Relaxed surfaces of Si5V4As3 (P4mm)

Miller indices refer to the conventional cell with roughly a = 4.8 Å, c = 7.4 Å. A slab's termination, or an adsorbate's site, needn't be the most stable one. Unless it was free, the lattice is the bulk crystal's, which may come from another functional.

A (001) slab (3 As, 5 Si and 4 V atoms), relaxed in RPBE with the first 4 atoms held:
12
Lattice="4.8119 0 0 0 4.8119 0 0 0 20.465" pbc="T T F"
Si 1.202 1.202 10.208
Si 3.61 1.202 10.208
Si 1.202 3.61 10.208
Si 3.61 3.61 10.208
As 2.406 2.406 7.167
Si 0 0 7.75
V 2.406 0 8.324
V 0 2.406 8.324
V 0 0 12.087
V 2.406 2.406 12.093
As 2.406 0 13.102
As 0 2.406 13.102

A (001) slab with H added as an adsorbate (6 As, 1 H, 10 Si and 8 V atoms), relaxed in RPBE with the first 16 atoms held:
25
Lattice="4.8119 4.8119 0 -4.8119 4.8119 0 0 0 20.465" pbc="T T F"
As 0 2.406 6.113
As -2.406 4.812 6.113
As 2.406 4.812 6.113
As 0 7.218 6.113
V 0 0 7.128
V -2.406 2.406 7.122
V 2.406 2.406 7.122
V 0 4.812 7.128
Si -1.202 1.202 9.008
Si 1.202 1.202 9.008
Si -3.61 3.61 9.008
Si -1.202 3.61 9.008
Si 1.202 3.61 9.008
Si 3.61 3.61 9.008
Si -1.202 6.014 9.008
Si 1.202 6.014 9.008
V 0 2.384 10.897
V -2.428 4.812 10.897
V 2.428 4.812 10.897
V 0 7.24 10.897
Si 0 4.812 11.324
Si 0 0 11.912
As -2.406 2.406 11.975
As 2.406 2.406 11.975
H 0 0 13.428

A (001) slab with H added as an adsorbate (6 As, 1 H, 10 Si and 8 V atoms), relaxed in RPBE with the first 16 atoms held:
25
Lattice="4.8119 4.8119 0 -4.8119 4.8119 0 0 0 20.465" pbc="T T F"
As 0 2.406 6.113
As -2.406 4.812 6.113
As 2.406 4.812 6.113
As 0 7.218 6.113
V 0 0 7.128
V -2.406 2.406 7.122
V 2.406 2.406 7.122
V 0 4.812 7.128
Si -1.202 1.202 9.008
Si 1.202 1.202 9.008
Si -3.61 3.61 9.008
Si -1.202 3.61 9.008
Si 1.202 3.61 9.008
Si 3.61 3.61 9.008
Si -1.202 6.014 9.008
Si 1.202 6.014 9.008
V -0.019 2.406 10.896
V -2.406 4.793 10.896
V 2.406 4.832 10.896
V 0.019 7.218 10.896
Si 0 0 11.535
Si 0 4.812 11.535
As 2.406 2.409 11.977
As -2.406 2.406 12.069
H 2.406 2.414 13.508

A (001) slab (6 As, 10 Si and 8 V atoms), relaxed in RPBE with the first 16 atoms held:
24
Lattice="4.8119 4.8119 0 -4.8119 4.8119 0 0 0 20.465" pbc="T T F"
As 0 2.406 6.113
As -2.406 4.812 6.113
As 2.406 4.812 6.113
As 0 7.218 6.113
V 0 0 7.128
V -2.406 2.406 7.122
V 2.406 2.406 7.122
V 0 4.812 7.128
Si -1.202 1.202 9.008
Si 1.202 1.202 9.008
Si -3.61 3.61 9.008
Si -1.202 3.61 9.008
Si 1.202 3.61 9.008
Si 3.61 3.61 9.008
Si -1.202 6.014 9.008
Si 1.202 6.014 9.008
V 0 2.406 10.892
V -2.406 4.812 10.892
V 2.406 4.812 10.892
V 0 7.218 10.892
Si 0 0 11.464
Si 0 4.812 11.464
As -2.406 2.406 12.054
As 2.406 2.406 12.054

A (001) slab with S added as an adsorbate (6 As, 1 S, 10 Si and 8 V atoms), relaxed in RPBE with the first 16 atoms held:
25
Lattice="4.8119 4.8119 0 -4.8119 4.8119 0 0 0 20.465" pbc="T T F"
As 0 2.406 6.113
As -2.406 4.812 6.113
As 2.406 4.812 6.113
As 0 7.218 6.113
V 0 0 7.128
V -2.406 2.406 7.122
V 2.406 2.406 7.122
V 0 4.812 7.128
Si -1.202 1.202 9.008
Si 1.202 1.202 9.008
Si -3.61 3.61 9.008
Si -1.202 3.61 9.008
Si 1.202 3.61 9.008
Si 3.61 3.61 9.008
Si -1.202 6.014 9.008
Si 1.202 6.014 9.008
V -0.067 2.378 10.903
V -2.433 4.745 10.903
V 2.404 4.894 10.904
V 0.082 7.216 10.904
Si -0.007 4.805 11.382
Si 4.763 4.763 11.68
As -2.4 2.412 11.932
S 1.27 1.27 12.702
As 3.278 3.278 12.679

A (001) slab (6 As, 10 Si and 8 V atoms), relaxed in RPBE with the first 16 atoms held:
24
Lattice="4.8119 4.8119 0 -4.8119 4.8119 0 0 0 20.465" pbc="T T F"
As 0 2.406 6.113
As -2.406 4.812 6.113
As 2.406 4.812 6.113
As 0 7.218 6.113
V 0 0 7.128
V -2.406 2.406 7.122
V 2.406 2.406 7.122
V 0 4.812 7.128
Si -1.202 1.202 9.008
Si 1.202 1.202 9.008
Si -3.61 3.61 9.008
Si -1.202 3.61 9.008
Si 1.202 3.61 9.008
Si 3.61 3.61 9.008
Si -1.202 6.014 9.008
Si 1.202 6.014 9.008
V -0.125 2.41 10.874
V -2.402 4.687 10.874
V 2.428 4.892 10.898
V 0.081 7.24 10.898
Si 0.011 4.823 11.423
Si 0.053 0.053 11.742
As -2.401 2.411 11.984
As 3.279 3.279 12.668
